Relaxed crystal structures

CsHf12N15 (P-62m), relaxed in r2SCAN:
{"group": "P-62m", "cell": {"a": 5.607, "c": 15.532}, "sites": [["Cs", "1a", 0, 0, 0], ["N", "6i", 0.3314, 0, 0.1782], ["Hf", "6i", 0.6653, 0, 0.2312], ["N", "2e", 0, 0, 0.3336], ["N", "4h", "1/3", "2/3", 0.3331], ["Hf", "6i", 0.3332, 0, 0.4104], ["N", "3g", 0.6663, 0, 0.5]]}

CsHf9N12 (P31m), relaxed in r2SCAN:
{"group": "P31m", "cell": {"a": 5.623, "c": 12.829}, "sites": [["Cs", "1a", 0, 0, -0.0026], ["N", "3c", 0.3307, 0, 0.217], ["Hf", "1a", 0, 0, 0.2842], ["Hf", "2b", "1/3", "2/3", 0.2787], ["N", "3c", 0.6668, 0, 0.4044], ["Hf", "3c", 0.3337, 0, 0.5], ["N", "1a", 0, 0, 0.595], ["N", "2b", "1/3", "2/3", 0.5962], ["Hf", "3c", 0.6651, 0, 0.7192], ["N", "3c", 0.3312, 0, 0.7831]]}

CsHf2N3 (P-3m1), relaxed in r2SCAN:
{"group": "P-3m1", "cell": {"a": 3.305, "c": 9.683}, "sites": [["Cs", "1a", 0, 0, 0], ["N", "2d", "1/3", "2/3", 0.2571], ["Hf", "2d", "2/3", "1/3", 0.3541], ["N", "1b", 0, 0, 0.5]]}

Cs2ZnHf5N8 (P2/m), relaxed in r2SCAN:
{"group": "P2/m", "cell": {"a": 5.674, "b": 3.278, "c": 12.374, "beta": 98.76}, "sites": [["Hf", "1a", 0, 0, 0], ["Zn", "1e", 0.5, 0.5, 0], ["N", "2m", 0.3578, 0, 0.1053], ["N", "2n", 0.882, 0.5, 0.1023], ["Hf", "2m", 0.7364, 0, 0.2181], ["Hf", "2n", 0.2417, 0.5, 0.2204], ["N", "2m", 0.0956, 0, 0.2978], ["N", "2n", 0.6028, 0.5, 0.2959], ["Cs", "1g", 0.5, 0, 0.5], ["Cs", "1f", 0, 0.5, 0.5]]}

CsHf2N3 (R-3m), relaxed in r2SCAN:
{"group": "R-3m", "cell": {"a": 3.305, "c": 29.407}, "sites": [["Cs", "3a", 0, 0, 0], ["Hf", "6c", 0, 0, 0.1186], ["N", "6c", 0, 0, 0.2468], ["N", "3b", 0, 0, 0.5]]}

CsHf2N3 (R3m), relaxed in r2SCAN:
{"group": "R3m", "cell": {"a": 3.306, "c": 29.221}, "sites": [["Cs", "3a", 0, 0, 0], ["Hf", "3a", 0, 0, 0.1206], ["Hf", "3a", 0, 0, 0.5507], ["N", "3a", 0, 0, 0.4224], ["N", "3a", 0, 0, 0.8364], ["N", "3a", 0, 0, 0.2502]]}

CsHf3N4 (P-6m2), relaxed in r2SCAN:
{"group": "P-6m2", "cell": {"a": 3.257, "c": 12.45}, "sites": [["Cs", "1a", 0, 0, 0], ["N", "2h", "1/3", "2/3", 0.199], ["Hf", "2i", "2/3", "1/3", 0.2766], ["N", "2g", 0, 0, 0.3901], ["Hf", "1d", "1/3", "2/3", 0.5]]}

CsHf3N4 (R-3m), relaxed in r2SCAN:
{"group": "R-3m", "cell": {"a": 3.277, "c": 36.939}, "sites": [["Hf", "3a", 0, 0, 0], ["Hf", "6c", 0, 0, 0.2598], ["N", "6c", 0, 0, 0.3678], ["N", "6c", 0, 0, 0.0994], ["Cs", "3b", 0, 0, 0.5]]}

CsHf2N3 (P63/mmc), relaxed in r2SCAN:
{"group": "P6_3/mmc", "cell": {"a": 3.305, "c": 19.351}, "sites": [["Cs", "2b", 0, 0, 0.25], ["Hf", "4f", "1/3", "2/3", 0.073], ["N", "2a", 0, 0, 0], ["N", "4f", "1/3", "2/3", 0.6215]]}
